Relaxed point defects in Mn2Ti3Si3 (P63/mcm)

Each is one defect in a periodic cell, named by the atoms that it adds and removes. Nearby atoms may have rearranged, and its site needn't be the most stable one. Unless it was free, the lattice is the bulk crystal's, which may come from another functional.

One interstitial N atom (Mn12NSi18Ti18, net moment 21.1 μB), relaxed in r2SCAN with the lattice free:
49
Lattice="3.5922 -6.2218 -4.8852 -7.1844 0 -4.8852 0 0 -14.6555" pbc="T T T"
Ti -2.731 -4.736 -20.751
Ti 2.733 -4.736 -18.32
Si -2.136 -3.705 -18.282
Ti -5.463 -0.004 -18.32
Mn 0.004 -4.153 -17.093
Mn -3.594 -2.076 -17.093
Si 2.138 -3.706 -15.888
Si -1.455 -2.525 -15.904
Si -4.274 -0.004 -15.888
Ti -2.741 -4.753 -15.842
Mn -0.012 -4.159 -14.651
Mn -3.591 -2.092 -14.651
Ti 2.73 -4.731 -13.432
Si -2.124 -3.684 -13.383
Si 1.455 -2.523 -13.413
Ti -0.86 -1.494 -13.435
Ti -5.457 -0.004 -13.432
Si -2.908 -0.004 -13.413
Mn 0.001 -4.148 -12.208
Mn -3.588 -2.076 -12.208
Ti -2.728 -4.731 -10.984
Si 2.126 -3.684 -11.033
Si -1.454 -2.523 -11.003
Ti 0.861 -1.494 -10.981
Si -4.249 -0.004 -11.033
Ti -1.72 -0.004 -10.981
Mn 0.013 -4.159 -9.765
Mn -3.604 -2.071 -9.765
Ti 2.742 -4.753 -8.574
Ti -5.483 -0.004 -8.574
Si -2.137 -3.706 -8.528
Si 1.456 -2.525 -8.512
Ti -0.862 -1.499 -8.547
Si -2.91 -0.004 -8.512
Mn -0.002 -4.153 -7.323
Mn -3.591 -2.081 -7.323
Si 2.137 -3.705 -6.134
Si -1.467 -2.545 -6.148
Ti 0.851 -1.477 -6.072
Si -4.273 -0.004 -6.134
Ti -1.7 -0.004 -6.072
Mn 0.001 -4.137 -4.88
Mn -3.579 -2.071 -4.88
N 0.001 -0.004 -4.88
Ti -0.85 -1.477 -3.688
Si 1.468 -2.545 -3.612
Si -2.934 -0.004 -3.612
Ti 0.864 -1.499 -1.213
Ti -1.725 -0.004 -1.213
